Relaxed structures from a DFT study of a Si vacancy near the interface of pseudomorphic Si0.75Ge0.25 on Si(001)

They can include metastable forms and reference structures, such as a clean host or a free molecule. Learned potentials proposed many of the starting structures, and made any amorphous part.

A periodic cell (Ge30Si209, charge +2), relaxed in HSE06:
239
Lattice="12.174 0 0 0 12.174 0 0 0 32.9198" pbc="T T T"
Si 7.915 0.6 0.684
Si 11.564 1.856 0.688
Si 3.037 3.033 0.707
Si 6.679 4.29 0.686
Ge 10.343 5.475 0.712
Si 1.83 6.685 0.705
Si 5.469 7.929 0.703
Ge 9.12 9.136 0.711
Ge 0.63 10.309 0.687
Si 4.27 11.567 0.713
Ge 0.013 0.027 2.084
Si 3.659 1.217 2.077
Ge 7.311 2.446 2.08
Si 10.97 3.633 2.103
Si 2.406 4.851 2.057
Si 6.108 6.113 2.051
Si 9.753 7.311 2.119
Si 1.232 8.479 2.106
Si 4.857 9.741 2.085
Si 8.47 10.981 2.086
Ge 4.25 5.5 3.434
Si 7.912 6.714 3.435
Si 1.865 0.613 3.465
Si 5.469 1.799 3.458
Si 9.165 3.031 3.475
Si 0.604 4.278 3.458
Si 11.583 7.896 3.475
Si 3.04 9.139 3.464
Si 6.669 10.356 3.46
Ge 10.305 11.572 3.495
Si 6.089 0.007 4.838
Si 3.611 7.322 4.839
Si 7.296 8.52 4.788
Si 10.975 9.712 4.826
Si 2.469 10.979 4.822
Si 9.72 1.248 4.895
Ge 1.21 2.438 4.869
Ge 4.87 3.629 4.875
Ge 8.535 4.882 4.852
Si 0.006 6.079 4.855
Si 7.886 0.647 6.223
Si 1.823 6.685 6.223
Ge 5.481 7.884 6.204
Ge 9.137 9.084 6.203
Ge 0.621 10.374 6.222
Si 4.262 11.623 6.199
Si 11.533 1.831 6.272
Si 3.032 3.052 6.285
Si 6.709 4.255 6.263
Si 10.385 5.467 6.252
Si 0.001 0.036 7.644
Si 3.659 1.23 7.622
Si 7.304 2.444 7.623
Si 10.957 3.655 7.642
Si 2.429 4.88 7.623
Si 6.08 6.052 7.627
Si 9.722 7.249 7.617
Si 1.21 8.502 7.579
Ge 4.885 9.791 7.595
Ge 8.544 10.984 7.615
Si 1.836 0.637 8.99
Si 5.48 1.86 8.984
Si 9.124 3.036 9.001
Si 0.614 4.271 9.001
Si 4.261 5.443 8.99
Si 7.905 6.649 8.974
Ge 11.555 7.921 9
Ge 3.008 9.149 8.996
Si 6.714 10.36 9
Si 10.381 11.586 9.029
Ge 6.127 0.032 10.38
Si 9.735 1.223 10.378
Si 1.258 2.461 10.363
Si 4.865 3.647 10.391
Si 8.478 4.847 10.358
Si 0.028 6.081 10.382
Ge 3.661 7.272 10.404
Ge 7.317 8.506 10.373
Si 10.954 9.768 10.41
Si 2.378 10.993 10.37
Ge 10.32 5.513 11.729
Si 7.961 0.633 11.798
Ge 11.599 1.814 11.757
Si 3.042 3.058 11.77
Si 6.68 4.263 11.762
Si 1.81 6.678 11.787
Si 5.501 7.874 11.791
Si 9.138 9.167 11.775
Si 0.61 10.349 11.763
Ge 4.223 11.586 11.758
Si 7.324 2.46 13.129
Si 9.687 7.338 13.131
Si 1.242 8.531 13.116
Si 3.614 1.24 13.158
Ge 10.959 3.683 13.195
Si 2.449 4.88 13.156
Si 6.087 6.074 13.171
Ge 4.889 9.719 13.173
Si 8.536 10.966 13.162
Si 0.015 12.134 13.165
Si 1.816 0.582 14.526
Ge 5.478 1.84 14.528
Si 9.093 3.077 14.541
Si 0.666 4.278 14.543
Si 4.249 5.486 14.544
Si 7.906 6.703 14.527
Ge 11.553 7.946 14.489
Si 3.024 9.11 14.536
Si 10.368 11.564 14.525
Si 6.732 10.364 14.551
Ge 9.713 1.216 15.914
Ge 1.232 2.427 15.933
Si 4.874 3.696 15.927
Si 8.508 4.889 15.906
Si 3.65 7.334 15.933
Si 7.314 8.526 15.893
Si 10.94 9.737 15.934
Si 2.458 10.929 15.91
Si 6.087 12.161 15.919
Ge 0.009 6.118 15.966
Si 0.588 10.427 17.226
Si 7.873 0.598 17.306
Si 11.557 1.813 17.303
Si 3.075 3.083 17.296
Si 6.701 4.278 17.282
Si 10.324 5.441 17.294
Si 1.864 6.733 17.341
Si 5.496 7.923 17.263
Si 9.115 9.132 17.281
Si 4.255 11.583 17.272
Si 3.655 1.237 18.648
Si 7.295 2.443 18.645
Si 6.107 6.105 18.637
Si 9.764 7.303 18.612
Si 4.83 9.733 18.608
Si 8.486 10.942 18.648
Si 10.951 3.634 18.67
Si 2.446 4.904 18.693
Si 12.168 12.154 18.689
Si 1.831 0.62 20.008
Si 5.479 1.829 20.011
Si 9.12 3.034 20.015
Si 0.612 4.247 20.012
Si 4.297 5.477 20.021
Si 7.932 6.702 20.017
Si 11.526 7.886 20.048
Si 3.03 9.112 19.989
Si 6.658 10.336 20.015
Si 10.312 11.56 20.01
Si 2.396 10.939 21.336
Si 9.727 1.214 21.376
Si 1.218 2.431 21.381
Si 4.877 3.646 21.378
Si 8.526 4.868 21.365
Si 0.039 6.077 21.366
Si 3.626 7.29 21.35
Si 7.298 8.521 21.361
Si 10.979 9.755 21.356
Si 6.076 12.17 21.364
Si 7.905 0.6 22.73
Si 11.56 1.823 22.729
Si 3.045 3.043 22.731
Si 6.7 4.259 22.733
Si 10.341 5.489 22.723
Si 5.47 7.923 22.72
Si 9.129 9.115 22.721
Si 0.607 10.349 22.743
Si 4.254 11.543 22.71
Si 1.833 6.694 22.75
Si 12.169 0.005 24.096
Si 3.639 1.204 24.075
Si 7.304 2.429 24.089
Si 10.964 3.655 24.083
Si 2.437 4.861 24.099
Si 6.076 6.085 24.08
Si 9.742 7.305 24.089
Si 1.215 8.522 24.098
Si 4.862 9.736 24.086
Si 8.529 10.954 24.083
Si 5.473 1.813 25.436
Si 9.13 3.046 25.442
Si 7.905 6.697 25.442
Si 6.698 10.34 25.441
Si 1.824 0.608 25.451
Si 0.607 4.262 25.453
Si 4.26 5.476 25.452
Si 11.563 7.914 25.456
Si 3.042 9.131 25.454
Si 10.347 11.564 25.453
Si 9.74 1.221 26.809
Si 1.217 2.436 26.811
Si 4.866 3.642 26.8
Si 8.515 4.866 26.803
Si 12.17 6.086 26.814
Si 3.651 7.303 26.808
Si 7.304 8.519 26.806
Si 10.955 9.74 26.814
Si 2.435 10.958 26.811
Si 6.086 12.169 26.802
Si 7.909 0.61 28.164
Si 11.567 1.829 28.172
Si 3.045 3.044 28.168
Si 6.689 4.252 28.164
Si 10.339 5.475 28.167
Si 1.826 6.698 28.169
Si 5.478 7.909 28.163
Si 9.128 9.132 28.17
Si 0.611 10.349 28.17
Si 4.261 11.564 28.169
Si 0.005 0.002 29.528
Si 3.654 1.22 29.53
Si 7.298 2.43 29.529
Si 10.953 3.654 29.535
Si 2.436 4.872 29.526
Si 6.077 6.08 29.523
Si 9.731 7.3 29.524
Si 1.221 8.525 29.529
Si 4.873 9.735 29.521
Si 8.52 10.961 29.528
Si 1.83 0.61 30.891
Si 5.474 1.828 30.899
Si 9.123 3.039 30.889
Si 0.614 4.265 30.888
Si 4.255 5.48 30.896
Si 7.9 6.695 30.879
Si 11.562 7.908 30.875
Si 3.054 9.126 30.887
Si 6.691 10.351 30.885
Si 10.351 11.574 30.883
Si 8.494 4.866 32.234
Si 0.019 6.098 32.242
Si 7.273 8.515 32.237
Si 10.952 9.736 32.217
Si 2.475 10.961 32.237
Si 9.742 1.219 32.256
Si 1.22 2.438 32.25
Si 4.856 3.655 32.261
Si 3.65 7.305 32.264
Si 6.086 12.172 32.256

A periodic cell (Ge30Si209, charge +1, net moment 1 μB), relaxed in HSE06:
239
Lattice="12.174 0 0 0 12.174 0 0 0 32.9198" pbc="T T T"
Si 7.915 0.596 0.683
Si 11.564 1.852 0.688
Si 3.039 3.029 0.706
Si 6.68 4.286 0.685
Ge 10.343 5.472 0.71
Si 1.83 6.681 0.704
Si 5.469 7.925 0.702
Ge 9.118 9.131 0.709
Ge 0.629 10.305 0.687
Si 4.271 11.563 0.713
Ge 0.015 0.026 2.087
Si 3.662 1.216 2.08
Ge 7.313 2.444 2.081
Si 10.972 3.632 2.104
Si 2.409 4.849 2.058
Si 6.111 6.111 2.053
Si 9.754 7.31 2.119
Si 1.234 8.478 2.108
Si 4.86 9.739 2.087
Si 8.471 10.979 2.087
Ge 4.251 5.502 3.438
Si 7.914 6.718 3.439
Si 1.867 0.616 3.469
Si 5.471 1.801 3.463
Si 9.166 3.034 3.479
Si 0.605 4.281 3.459
Si 11.584 7.899 3.478
Si 3.042 9.142 3.467
Si 6.671 10.359 3.464
Ge 10.305 11.574 3.5
Si 6.093 0.011 4.846
Si 3.616 7.327 4.843
Si 7.302 8.527 4.795
Si 10.979 9.717 4.833
Si 2.473 10.983 4.829
Si 9.722 1.253 4.902
Ge 1.211 2.443 4.874
Ge 4.874 3.633 4.881
Ge 8.538 4.887 4.858
Si 0.009 6.085 4.859
Si 7.889 0.656 6.234
Si 1.826 6.695 6.228
Ge 5.485 7.894 6.211
Ge 9.141 9.096 6.215
Ge 0.624 10.384 6.23
Si 4.265 11.63 6.209
Si 11.534 1.841 6.281
Si 3.033 3.062 6.29
Si 6.712 4.264 6.271
Si 10.388 5.478 6.258
Si 3.66 1.242 7.63
Si 7.307 2.456 7.635
Si 2.434 4.892 7.629
Si 6.087 6.064 7.636
Si 9.728 7.261 7.629
Si 1.215 8.513 7.588
Ge 4.892 9.8 7.607
Ge 8.552 10.999 7.632
Si 0.006 0.048 7.655
Si 10.961 3.668 7.652
Si 1.838 0.655 9.004
Si 5.476 1.878 8.993
Si 9.127 3.054 9.014
Si 0.62 4.288 9.009
Si 4.264 5.461 8.997
Si 7.911 6.663 8.988
Ge 11.562 7.936 9.012
Ge 3.012 9.163 9.008
Si 6.721 10.372 9.016
Si 10.389 11.609 9.05
Ge 6.123 0.049 10.386
Si 9.749 1.255 10.399
Si 1.263 2.483 10.376
Si 4.866 3.669 10.399
Si 8.487 4.865 10.377
Si 0.038 6.098 10.395
Ge 3.665 7.287 10.418
Ge 7.327 8.518 10.394
Si 10.963 9.786 10.424
Si 2.381 11.008 10.382
Ge 10.334 5.532 11.747
Si 7.957 0.658 11.795
Ge 11.611 1.858 11.79
Si 3.045 3.089 11.784
Si 6.68 4.286 11.775
Si 1.816 6.7 11.809
Si 5.504 7.891 11.808
Si 9.153 9.181 11.796
Si 0.615 10.37 11.782
Ge 4.224 11.602 11.773
Si 7.329 2.482 13.135
Si 1.249 8.553 13.14
Si 3.614 1.267 13.159
Ge 10.995 3.738 13.248
Si 2.454 4.905 13.184
Si 6.087 6.093 13.191
Si 9.721 7.354 13.157
Ge 4.88 9.731 13.193
Si 8.53 10.997 13.153
Si 0.017 12.164 13.174
Si 1.825 0.609 14.53
Ge 5.481 1.853 14.533
Si 9.102 3.102 14.545
Si 7.924 6.717 14.527
Ge 11.576 7.971 14.541
Si 10.351 11.591 14.513
Si 0.692 4.372 14.632
Si 4.249 5.516 14.578
Si 3.022 9.128 14.574
Si 6.736 10.38 14.55
Ge 9.712 1.242 15.911
Ge 1.238 2.456 15.938
Si 4.884 3.705 15.935
Si 8.535 4.912 15.913
Si 7.338 8.54 15.883
Si 10.942 9.803 15.918
Si 2.425 10.963 15.912
Si 6.079 12.165 15.924
Si 3.649 7.348 15.979
Ge 0.124 6.242 16.113
Si 5.531 7.929 17.247
Si 7.873 0.604 17.3
Si 11.55 1.848 17.306
Si 3.084 3.09 17.309
Si 6.721 4.284 17.283
Si 10.359 5.475 17.302
Si 9.13 9.161 17.266
Si 0.576 10.413 17.252
Si 4.244 11.564 17.27
Si 1.974 6.976 17.637
Si 12.147 0.008 18.645
Si 3.649 1.222 18.642
Si 7.294 2.44 18.644
Si 6.098 6.098 18.635
Si 9.72 7.312 18.599
Si 4.816 9.7 18.601
Si 8.469 10.943 18.644
Si 10.95 3.658 18.669
Si 2.473 4.915 18.693
Si 2.896 8.857 19.727
Si 1.82 0.565 19.982
Si 5.48 1.797 20.004
Si 9.123 3.026 20.009
Si 0.632 4.223 20
Si 4.316 5.426 20.042
Si 7.911 6.689 20.025
Si 6.639 10.312 19.997
Si 10.308 11.561 19.986
Si 11.37 7.826 20.151
Si 2.373 10.782 21.186
Si 3.639 7.264 21.317
Si 9.72 1.198 21.368
Si 1.223 2.388 21.363
Si 4.892 3.6 21.385
Si 8.521 4.851 21.363
Si 0.042 6.033 21.378
Si 7.284 8.509 21.36
Si 10.948 9.765 21.367
Si 6.065 12.136 21.353
Si 4.2 11.464 22.624
Si 7.893 0.578 22.719
Si 11.56 1.799 22.715
Si 3.043 3.008 22.72
Si 6.704 4.232 22.738
Si 10.332 5.462 22.73
Si 1.849 6.674 22.734
Si 5.453 7.895 22.706
Si 9.104 9.099 22.727
Si 0.623 10.314 22.701
Si 3.626 1.139 24.026
Si 7.304 2.401 24.087
Si 10.962 3.625 24.081
Si 2.436 4.834 24.083
Si 6.072 6.066 24.069
Si 9.738 7.287 24.087
Si 1.213 8.497 24.08
Si 4.851 9.715 24.061
Si 8.519 10.941 24.084
Si 0.006 12.146 24.067
Si 1.823 0.582 25.433
Si 5.455 1.772 25.405
Si 9.128 3.019 25.441
Si 0.608 4.242 25.444
Si 4.257 5.452 25.44
Si 7.899 6.675 25.435
Si 11.564 7.895 25.446
Si 3.038 9.11 25.439
Si 6.682 10.322 25.428
Si 10.354 11.541 25.435
Si 9.747 1.195 26.801
Si 1.218 2.413 26.797
Si 4.86 3.609 26.778
Si 8.513 4.846 26.796
Si 12.169 6.067 26.805
Si 3.647 7.283 26.796
Si 7.298 8.503 26.795
Si 10.955 9.722 26.805
Si 2.432 10.937 26.8
Si 6.08 12.149 26.793
Si 6.682 4.229 28.148
Si 7.908 0.591 28.152
Si 11.569 1.812 28.165
Si 3.043 3.026 28.158
Si 10.337 5.459 28.159
Si 1.823 6.683 28.162
Si 5.473 7.892 28.154
Si 9.123 9.117 28.159
Si 0.609 10.333 28.163
Si 4.257 11.548 28.162
Si 3.653 1.206 29.525
Si 7.299 2.414 29.52
Si 10.955 3.639 29.528
Si 2.436 4.857 29.518
Si 6.074 6.061 29.51
Si 9.729 7.287 29.516
Si 1.22 8.511 29.524
Si 4.871 9.719 29.515
Si 8.519 10.946 29.522
Si 0.006 12.162 29.524
Si 1.829 0.6 30.889
Si 5.475 1.817 30.893
Si 9.122 3.028 30.883
Si 0.614 4.255 30.883
Si 4.254 5.469 30.89
Si 7.896 6.682 30.871
Si 11.559 7.898 30.87
Si 3.053 9.115 30.884
Si 6.689 10.34 30.88
Si 10.349 11.564 30.878
Si 1.221 2.431 32.249
Si 8.494 4.858 32.23
Si 0.02 6.09 32.239
Si 7.273 8.505 32.233
Si 10.952 9.728 32.214
Si 2.476 10.953 32.236
Si 9.743 1.211 32.253
Si 4.858 3.646 32.257
Si 3.651 7.296 32.261
Si 6.087 12.163 32.253

A periodic cell (Ge30Si209, net moment 2 μB), relaxed in HSE06:
239
Lattice="12.174 0 0 0 12.174 0 0 0 32.9198" pbc="T T T"
Si 7.912 0.595 0.681
Si 11.561 1.851 0.686
Si 3.036 3.028 0.705
Si 6.678 4.285 0.683
Ge 10.34 5.471 0.708
Si 1.826 6.68 0.703
Si 5.466 7.922 0.701
Ge 9.115 9.13 0.707
Ge 0.626 10.304 0.685
Si 4.268 11.562 0.711
Ge 0.014 0.025 2.086
Si 3.661 1.215 2.079
Ge 7.313 2.443 2.08
Si 10.971 3.632 2.103
Si 2.408 4.849 2.057
Si 6.11 6.111 2.052
Si 9.754 7.309 2.118
Si 1.233 8.477 2.107
Si 4.859 9.738 2.086
Si 8.471 10.979 2.085
Ge 4.251 5.502 3.438
Si 7.914 6.718 3.439
Si 1.867 0.616 3.469
Si 5.471 1.801 3.463
Si 9.166 3.035 3.479
Si 0.604 4.281 3.46
Si 11.584 7.9 3.478
Si 3.042 9.142 3.468
Si 6.671 10.36 3.464
Ge 10.305 11.575 3.5
Si 6.094 0.013 4.847
Si 3.618 7.328 4.845
Si 7.304 8.528 4.796
Si 10.981 9.718 4.834
Si 2.475 10.984 4.83
Si 9.724 1.255 4.903
Ge 1.213 2.444 4.875
Ge 4.876 3.634 4.882
Ge 8.54 4.888 4.859
Si 0.011 6.086 4.86
Si 7.891 0.658 6.236
Si 1.829 6.697 6.23
Ge 5.488 7.898 6.213
Ge 9.144 9.099 6.217
Ge 0.627 10.386 6.233
Si 4.268 11.632 6.211
Si 11.537 1.843 6.283
Si 3.035 3.064 6.293
Si 6.715 4.267 6.273
Si 10.391 5.48 6.26
Si 3.664 1.245 7.633
Si 7.312 2.459 7.637
Si 2.438 4.895 7.632
Si 6.092 6.068 7.638
Si 9.734 7.264 7.632
Si 1.22 8.515 7.591
Ge 4.896 9.804 7.612
Ge 8.557 11.003 7.636
Si 0.011 0.051 7.659
Si 10.965 3.671 7.654
Si 1.843 0.659 9.009
Si 5.482 1.881 8.997
Si 9.133 3.058 9.017
Si 0.625 4.291 9.013
Si 4.27 5.467 8.999
Si 7.917 6.667 8.991
Ge 11.567 7.94 9.017
Ge 3.016 9.166 9.013
Si 6.726 10.376 9.02
Si 10.395 11.614 9.055
Ge 6.131 0.054 10.391
Si 9.757 1.261 10.406
Si 1.268 2.488 10.381
Si 4.874 3.677 10.401
Si 8.495 4.87 10.382
Si 0.045 6.101 10.4
Ge 3.672 7.29 10.424
Ge 7.336 8.522 10.398
Si 10.971 9.79 10.43
Si 2.389 11.013 10.388
Si 7.966 0.663 11.802
Ge 11.618 1.867 11.801
Si 3.053 3.1 11.786
Si 6.688 4.291 11.78
Ge 10.342 5.537 11.755
Si 1.822 6.705 11.816
Si 5.513 7.896 11.812
Si 9.161 9.185 11.803
Si 0.623 10.375 11.788
Ge 4.233 11.607 11.778
Si 7.338 2.489 13.143
Si 1.257 8.558 13.148
Si 3.626 1.28 13.156
Si 2.461 4.912 13.193
Si 6.096 6.097 13.196
Si 9.731 7.359 13.165
Ge 4.893 9.735 13.198
Si 8.543 11.002 13.161
Si 0.025 12.17 13.18
Ge 11.006 3.748 13.263
Si 1.84 0.626 14.524
Ge 5.489 1.86 14.54
Si 7.935 6.72 14.533
Si 10.364 11.589 14.525
Si 9.111 3.108 14.556
Si 4.258 5.526 14.583
Ge 11.586 7.977 14.553
Si 3.036 9.134 14.576
Si 6.75 10.381 14.558
Si 0.701 4.392 14.653
Ge 9.722 1.245 15.917
Ge 1.243 2.463 15.943
Si 4.889 3.712 15.941
Si 8.548 4.92 15.925
Si 7.362 8.544 15.894
Si 10.96 9.806 15.935
Si 2.441 10.984 15.897
Si 6.09 12.17 15.928
Si 3.661 7.354 15.986
Ge 0.135 6.262 16.143
Si 5.548 7.931 17.245
Si 0.619 10.409 17.244
Si 7.884 0.602 17.306
Si 11.559 1.847 17.317
Si 3.084 3.107 17.318
Si 6.726 4.29 17.289
Si 10.361 5.499 17.324
Si 9.155 9.142 17.285
Si 4.254 11.57 17.269
Si 1.997 7.028 17.664
Si 3.649 1.228 18.641
Si 7.299 2.441 18.646
Si 6.095 6.1 18.645
Si 4.822 9.699 18.599
Si 8.483 10.938 18.646
Si 12.151 12.17 18.643
Si 10.954 3.663 18.672
Si 2.458 4.933 18.7
Si 9.744 7.317 18.66
Si 2.879 8.838 19.674
Si 1.818 0.564 19.98
Si 5.48 1.796 20.004
Si 9.125 3.027 20.013
Si 0.623 4.243 20.016
Si 4.307 5.424 20.04
Si 7.915 6.689 20.014
Si 11.557 7.873 20.032
Si 6.646 10.306 19.993
Si 10.323 11.537 19.998
Si 2.357 10.763 21.164
Si 3.617 7.265 21.305
Si 6.062 12.129 21.348
Si 9.72 1.187 21.36
Si 1.214 2.39 21.356
Si 4.885 3.598 21.384
Si 8.514 4.853 21.367
Si 12.165 6.054 21.377
Si 7.279 8.501 21.362
Si 10.935 9.707 21.351
Si 4.187 11.45 22.605
Si 7.89 0.571 22.715
Si 11.553 1.795 22.714
Si 3.033 3.003 22.716
Si 6.698 4.229 22.733
Si 10.334 5.448 22.732
Si 1.823 6.661 22.713
Si 5.437 7.892 22.69
Si 9.106 9.104 22.718
Si 0.6 10.301 22.679
Si 3.616 1.128 24.014
Si 7.296 2.395 24.081
Si 10.944 3.616 24.083
Si 2.425 4.834 24.074
Si 6.058 6.064 24.061
Si 9.723 7.28 24.077
Si 1.204 8.49 24.065
Si 4.841 9.709 24.053
Si 8.507 10.93 24.081
Si 0 12.134 24.054
Si 1.813 0.575 25.424
Si 5.446 1.764 25.396
Si 9.118 3.006 25.443
Si 0.597 4.235 25.436
Si 4.246 5.447 25.433
Si 7.889 6.672 25.426
Si 11.554 7.889 25.433
Si 3.026 9.104 25.428
Si 6.67 10.321 25.423
Si 10.345 11.535 25.427
Si 9.738 1.185 26.8
Si 1.212 2.407 26.79
Si 4.852 3.603 26.77
Si 8.502 4.842 26.788
Si 12.161 6.064 26.796
Si 3.638 7.279 26.789
Si 7.287 8.498 26.788
Si 10.948 9.716 26.796
Si 2.424 10.931 26.793
Si 6.07 12.144 26.79
Si 7.899 0.583 28.15
Si 6.674 4.223 28.142
Si 5.464 7.888 28.149
Si 11.562 1.807 28.159
Si 3.036 3.021 28.152
Si 10.329 5.455 28.151
Si 1.815 6.678 28.155
Si 9.116 9.113 28.151
Si 0.601 10.329 28.157
Si 4.247 11.544 28.158
Si 3.646 1.202 29.522
Si 7.293 2.41 29.516
Si 10.949 3.636 29.521
Si 2.431 4.854 29.512
Si 6.067 6.057 29.505
Si 9.723 7.284 29.509
Si 1.214 8.507 29.518
Si 4.864 9.716 29.511
Si 8.512 10.94 29.519
Si 0.001 12.158 29.519
Si 1.823 0.597 30.886
Si 5.469 1.813 30.89
Si 9.118 3.025 30.878
Si 0.609 4.252 30.878
Si 4.248 5.466 30.886
Si 7.891 6.679 30.866
Si 11.554 7.895 30.865
Si 3.047 9.112 30.88
Si 6.683 10.336 30.878
Si 10.344 11.561 30.874
Si 9.74 1.209 32.25
Si 1.217 2.429 32.246
Si 8.491 4.856 32.226
Si 0.017 6.088 32.235
Si 7.269 8.502 32.23
Si 10.949 9.725 32.211
Si 2.473 10.951 32.234
Si 4.855 3.644 32.255
Si 3.647 7.294 32.258
Si 6.084 12.161 32.251

A periodic cell (Ge30Si209, charge -1, net moment 1 μB), relaxed in HSE06:
239
Lattice="12.174 0 0 0 12.174 0 0 0 32.9198" pbc="T T T"
Si 7.911 0.596 0.679
Si 11.559 1.852 0.685
Si 3.035 3.029 0.703
Si 6.676 4.286 0.681
Ge 10.338 5.472 0.706
Si 1.825 6.681 0.701
Si 5.465 7.924 0.698
Ge 9.114 9.131 0.705
Ge 0.625 10.305 0.684
Si 4.267 11.563 0.709
Ge 0.012 0.026 2.087
Si 3.66 1.216 2.079
Ge 7.311 2.444 2.08
Si 10.968 3.632 2.104
Si 2.406 4.85 2.058
Si 6.108 6.111 2.052
Si 9.751 7.31 2.119
Si 1.231 8.478 2.107
Si 4.857 9.739 2.086
Si 8.469 10.979 2.086
Ge 4.25 5.502 3.441
Si 7.912 6.718 3.442
Si 1.865 0.615 3.471
Si 5.47 1.801 3.466
Si 9.164 3.034 3.482
Si 0.602 4.281 3.462
Si 11.581 7.899 3.481
Si 3.04 9.141 3.47
Si 6.669 10.359 3.467
Ge 10.303 11.574 3.503
Si 3.616 7.327 4.849
Si 7.301 8.527 4.802
Si 10.978 9.717 4.839
Si 2.473 10.983 4.834
Si 6.092 0.012 4.852
Si 9.721 1.254 4.907
Ge 1.212 2.443 4.879
Ge 4.874 3.633 4.888
Ge 8.537 4.888 4.864
Si 0.009 6.085 4.864
Si 7.889 0.657 6.244
Si 1.826 6.695 6.236
Ge 5.485 7.895 6.222
Ge 9.141 9.098 6.225
Ge 0.624 10.384 6.238
Si 4.266 11.63 6.218
Si 11.535 1.841 6.288
Si 3.033 3.061 6.299
Si 6.713 4.265 6.282
Si 10.388 5.479 6.268
Si 3.661 1.242 7.641
Si 7.309 2.457 7.648
Si 2.436 4.893 7.64
Si 6.088 6.064 7.65
Si 9.73 7.263 7.641
Si 1.217 8.513 7.599
Ge 4.893 9.802 7.622
Ge 8.554 11.001 7.647
Si 0.008 0.049 7.666
Si 10.964 3.669 7.662
Si 1.839 0.655 9.019
Si 5.478 1.877 9.008
Si 9.133 3.055 9.027
Si 0.623 4.288 9.024
Si 4.265 5.46 9.013
Si 7.913 6.666 9.004
Ge 11.565 7.937 9.027
Ge 3.012 9.162 9.024
Si 6.723 10.374 9.034
Si 10.394 11.612 9.067
Ge 6.125 0.051 10.406
Si 9.759 1.26 10.42
Si 1.264 2.483 10.393
Si 4.865 3.667 10.418
Si 8.497 4.867 10.393
Si 0.044 6.098 10.412
Ge 3.667 7.286 10.437
Ge 7.331 8.521 10.416
Si 10.969 9.787 10.443
Si 2.382 11.009 10.4
Si 7.965 0.658 11.813
Ge 11.618 1.863 11.821
Si 3.044 3.083 11.809
Si 6.687 4.285 11.784
Ge 10.342 5.537 11.771
Si 1.818 6.702 11.832
Si 5.504 7.896 11.83
Si 9.161 9.182 11.819
Si 0.62 10.368 11.807
Ge 4.225 11.602 11.795
Si 3.603 1.256 13.19
Si 7.335 2.485 13.151
Si 2.457 4.904 13.206
Si 6.1 6.09 13.2
Si 9.743 7.361 13.186
Si 1.252 8.552 13.172
Ge 4.872 9.733 13.222
Si 8.542 11 13.176
Si 0.02 12.164 13.201
Ge 11.011 3.75 13.281
Ge 5.485 1.849 14.546
Si 7.936 6.719 14.537
Si 10.361 11.58 14.548
Si 1.826 0.576 14.578
Si 9.107 3.111 14.565
Si 4.265 5.514 14.584
Ge 11.585 7.991 14.592
Si 3.019 9.136 14.615
Si 6.742 10.379 14.562
Si 0.703 4.401 14.681
Ge 9.714 1.247 15.923
Si 4.891 3.702 15.946
Si 8.557 4.927 15.935
Si 7.363 8.544 15.893
Si 6.071 12.159 15.938
Ge 1.236 2.452 15.95
Si 3.672 7.334 15.987
Si 10.984 9.832 15.983
Si 2.348 10.922 15.998
Ge 0.164 6.282 16.185
Si 5.556 7.925 17.24
Si 7.872 0.598 17.309
Si 11.55 1.845 17.328
Si 3.088 3.082 17.321
Si 6.73 4.289 17.291
Si 10.366 5.524 17.339
Si 9.151 9.145 17.278
Si 4.229 11.541 17.271
Si 0.595 10.199 17.459
Si 2.056 7.035 17.71
Si 3.646 1.205 18.643
Si 7.298 2.44 18.647
Si 6.103 6.099 18.647
Si 4.831 9.685 18.604
Si 8.486 10.939 18.647
Si 12.139 12.145 18.612
Si 10.957 3.674 18.669
Si 2.477 4.911 18.692
Si 9.763 7.35 18.68
Si 2.878 8.778 19.62
Si 11.685 8.016 19.857
Si 1.796 0.555 19.965
Si 5.478 1.79 20
Si 9.126 3.039 20.009
Si 0.625 4.269 20.011
Si 4.317 5.414 20.04
Si 7.924 6.702 20.005
Si 6.651 10.305 19.989
Si 10.322 11.555 19.999
Si 2.349 10.734 21.123
Si 1.21 2.397 21.339
Si 12.166 6.151 21.285
Si 3.631 7.263 21.298
Si 10.927 9.696 21.316
Si 6.06 12.124 21.344
Si 9.713 1.199 21.356
Si 4.893 3.592 21.383
Si 8.519 4.867 21.359
Si 7.28 8.503 21.362
Si 0.59 10.301 22.649
Si 4.171 11.441 22.581
Si 7.886 0.576 22.71
Si 11.553 1.805 22.703
Si 3.03 3.004 22.704
Si 6.705 4.233 22.728
Si 10.365 5.484 22.681
Si 1.814 6.669 22.679
Si 5.441 7.892 22.686
Si 9.113 9.113 22.702
Si 3.614 1.124 23.996
Si 1.205 8.496 24.042
Si 4.838 9.713 24.041
Si 0.001 12.135 24.034
Si 7.297 2.4 24.077
Si 10.95 3.644 24.051
Si 2.417 4.844 24.052
Si 6.061 6.068 24.056
Si 9.727 7.286 24.059
Si 8.508 10.932 24.069
Si 1.81 0.577 25.41
Si 5.441 1.767 25.384
Si 9.128 3.021 25.423
Si 0.597 4.242 25.422
Si 4.24 5.452 25.417
Si 7.896 6.675 25.414
Si 11.556 7.895 25.417
Si 3.022 9.108 25.414
Si 6.668 10.326 25.411
Si 10.348 11.54 25.412
Si 9.742 1.195 26.782
Si 1.21 2.412 26.776
Si 4.846 3.607 26.756
Si 8.505 4.846 26.779
Si 12.162 6.07 26.784
Si 3.636 7.283 26.777
Si 7.288 8.502 26.776
Si 10.95 9.719 26.784
Si 2.423 10.935 26.782
Si 6.068 12.148 26.78
Si 7.902 0.59 28.135
Si 11.563 1.811 28.149
Si 3.033 3.024 28.142
Si 6.672 4.227 28.13
Si 10.331 5.459 28.143
Si 1.815 6.682 28.146
Si 5.464 7.891 28.137
Si 9.116 9.117 28.141
Si 0.601 10.332 28.148
Si 4.245 11.548 28.149
Si 3.644 1.205 29.514
Si 7.292 2.413 29.506
Si 10.95 3.639 29.515
Si 2.429 4.856 29.505
Si 6.066 6.06 29.496
Si 9.723 7.288 29.502
Si 1.213 8.51 29.512
Si 4.864 9.718 29.502
Si 8.512 10.946 29.508
Si 0 12.161 29.512
Si 1.822 0.599 30.881
Si 5.468 1.816 30.884
Si 9.116 3.028 30.872
Si 0.609 4.255 30.874
Si 4.248 5.468 30.88
Si 7.89 6.681 30.859
Si 11.553 7.898 30.86
Si 3.047 9.114 30.875
Si 6.683 10.339 30.869
Si 10.343 11.564 30.868
Si 9.738 1.211 32.246
Si 1.216 2.431 32.244
Si 8.489 4.858 32.222
Si 0.015 6.09 32.232
Si 7.268 8.504 32.225
Si 10.947 9.728 32.207
Si 2.472 10.953 32.23
Si 6.083 12.162 32.246
Si 4.854 3.646 32.251
Si 3.646 7.295 32.255
